Relaxed surfaces of CoNiSi2 (P21)

Miller indices refer to the conventional cell with roughly a = 4.4 Å, b = 4.4 Å, c = 4.4 Å, beta = 90.1°. A slab's termination, or an adsorbate's site, needn't be the most stable one. Unless it was free, the lattice is the bulk crystal's, which may come from another functional.

A (100) slab (6 Co, 6 Ni and 12 Si atoms), relaxed in PBEsol:
24
Lattice="4.4129 0 0 0 4.4192 0 0 0 25.9939" pbc="T T F"
Si 0.492 1.535 7.081
Ni 2.724 0.685 7.171
Si 2.695 2.895 7.65
Co 0.51 3.781 7.958
Si 1.788 0.747 9.23
Co 3.966 1.621 9.306
Si 4.012 3.788 10.05
Ni 1.78 2.893 10.146
Ni 2.64 0.678 11.434
Si 0.4 1.575 11.484
Si 2.634 2.94 12.316
Co 0.467 3.817 12.341
Si 1.765 0.73 13.678
Co 3.932 1.607 13.653
Si 3.999 3.785 14.51
Ni 1.76 2.888 14.56
Ni 2.619 0.683 15.848
Si 0.387 1.579 15.944
Co 0.433 3.83 16.688
Si 2.612 2.956 16.764
Co 3.89 1.571 18.036
Si 1.704 0.685 18.344
Ni 1.675 2.895 18.823
Si 3.907 3.745 18.913

A (10-2) slab (12 Co, 12 Ni and 24 Si atoms), relaxed in PBEsol:
48
Lattice="4.4192 0 0 0 9.8778 0 0 0 24.4955" pbc="T T F"
Si 2.907 8.482 7.012
Si 3.821 1.183 7.206
Si 1.609 2.75 7.2
Co 3.837 3.511 7.233
Ni 2.889 6.175 7.273
Si 0.719 5.351 7.374
Ni 0.639 7.672 7.451
Co 1.623 0.381 7.633
Si 2.898 4.528 8.933
Co 3.826 9.501 9.075
Ni 2.881 2.171 9.219
Si 3.775 7.085 9.222
Si 1.574 8.683 9.303
Ni 0.679 3.748 9.439
Si 0.727 1.425 9.522
Co 1.584 6.298 9.587
Si 2.933 0.571 10.959
Co 3.786 5.552 10.997
Si 3.758 3.138 11.209
Ni 2.896 8.103 11.16
Si 1.555 4.749 11.301
Ni 0.686 9.653 11.381
Co 1.578 2.337 11.535
Si 0.73 7.314 11.544
Co 3.788 1.594 12.96
Si 2.939 6.494 12.952
Ni 2.895 4.156 13.115
Si 3.765 9.06 13.194
Si 1.549 0.793 13.287
Ni 0.686 5.706 13.336
Si 0.724 3.359 13.537
Co 1.576 8.256 13.499
Co 3.793 7.51 14.908
Si 2.937 2.505 14.974
Ni 2.889 0.183 15.057
Si 3.784 5.126 15.192
Ni 0.672 1.759 15.277
Si 1.566 6.723 15.274
Co 1.617 4.307 15.421
Si 0.688 9.28 15.562
Co 3.832 3.55 16.863
Ni 2.849 6.137 17.044
Si 2.929 8.458 17.122
Ni 0.68 7.634 17.222
Co 1.628 0.419 17.263
Si 3.818 1.181 17.296
Si 1.612 2.748 17.29
Si 0.697 5.326 17.484

A (010) slab (6 Co, 6 Ni and 12 Si atoms), relaxed in PBEsol with the first 8 atoms held:
24
Lattice="4.4129 0 0 0.0068 4.422 0 0 0 25.9721" pbc="T T F"
Ni 2.644 1.565 11.429
Si 1.777 3.752 11.464
Si 0.407 1.514 12.31
Co 3.952 3.752 12.333
Ni 1.775 2.857 13.639
Si 2.642 0.67 13.674
Co 0.467 0.67 14.543
Si 4.013 2.908 14.519
Si 1.807 3.813 7.041
Ni 2.642 1.614 7.165
Si 0.436 1.542 7.681
Co 3.969 3.789 7.95
Si 2.644 0.689 9.241
Ni 1.757 2.874 9.265
Co 0.489 0.674 10.14
Si 4.015 2.905 10.06
Ni 2.635 1.566 15.818
Si 1.75 3.77 15.958
Si 0.361 1.517 16.738
Co 3.91 3.737 16.702
Ni 1.809 2.812 18.045
Si 2.686 0.607 18.384
Co 0.473 0.616 18.762
Si 4.09 2.827 18.929

A (10-1) slab (8 Co, 8 Ni and 16 Si atoms), relaxed in PBEsol:
32
Lattice="4.4192 0 0 0 6.2424 0 0 0 26.1111" pbc="T T F"
Si 3.829 3.644 7.062
Si 2.864 1.303 7.594
Co 1.627 3.179 7.687
Ni 0.6 0.788 8.273
Ni 2.937 5.411 8.445
Si 0.756 4.851 8.972
Co 3.809 2.974 9.292
Si 1.566 2.299 9.742
Si 3.755 0.754 10.13
Co 1.594 0.091 10.684
Si 2.937 4.504 10.695
Ni 0.686 3.881 11.356
Ni 2.891 2.338 11.672
Si 0.723 1.718 12.257
Co 3.8 6.098 12.285
Si 1.564 5.437 12.84
Si 3.774 3.894 13.271
Co 1.591 3.233 13.826
Si 2.933 1.371 13.854
Ni 0.682 0.751 14.439
Ni 2.895 5.45 14.755
Co 3.803 2.998 15.427
Si 0.728 4.827 15.416
Si 1.545 2.335 15.981
Si 3.776 0.79 16.369
Co 1.6 0.115 16.819
Si 2.965 4.48 17.139
Ni 0.727 3.921 17.666
Ni 2.81 2.301 17.838
Co 3.837 6.153 18.424
Si 0.654 1.786 18.517
Si 1.62 5.688 19.049
